Relaxed crystal structures

SiI2 (Pnma), relaxed in r2SCAN+rVV10:
{"group": "Pnma", "cell": {"a": 7.317, "b": 4.094, "c": 14.901}, "sites": [["Si", "4c", 0.0817, 0.25, 0.011], ["I", "4c", 0.1863, 0.25, 0.1677], ["I", "4c", 0.335, 0.25, 0.9036]]}

SiI2 (P63/m), relaxed in r2SCAN+rVV10:
{"group": "P6_3/m", "cell": {"a": 16.247, "c": 4.092}, "sites": [["Si", "6h", 0.5439, 0.0178, 0.25], ["I", "6h", 0.6584, 0.1888, 0.25], ["I", "6h", 0.6248, 0.9247, 0.25]]}

GeBr2 (Pnma), relaxed in r2SCAN+rVV10:
{"group": "Pnma", "cell": {"a": 6.856, "b": 4.178, "c": 13.735}, "sites": [["Ge", "4c", 0.091, 0.25, 0.0123], ["Br", "4c", 0.2003, 0.25, 0.171], ["Br", "4c", 0.3458, 0.25, 0.9033]]}

GeI2 (P63/m), relaxed in r2SCAN+rVV10:
{"group": "P6_3/m", "cell": {"a": 16.368, "c": 4.246}, "sites": [["Ge", "6h", 0.5457, 0.0189, 0.25], ["I", "6h", 0.6622, 0.194, 0.25], ["I", "6h", 0.6297, 0.9251, 0.25]]}

CF2 (Pnma), relaxed in r2SCAN+rVV10:
{"group": "Pnma", "cell": {"a": 8.211, "b": 2.62, "c": 5.681}, "sites": [["C", "4c", 0.0385, 0.25, 0.051], ["F", "4c", 0.0186, 0.25, 0.2855], ["F", "4c", 0.1988, 0.25, 0.0005]]}
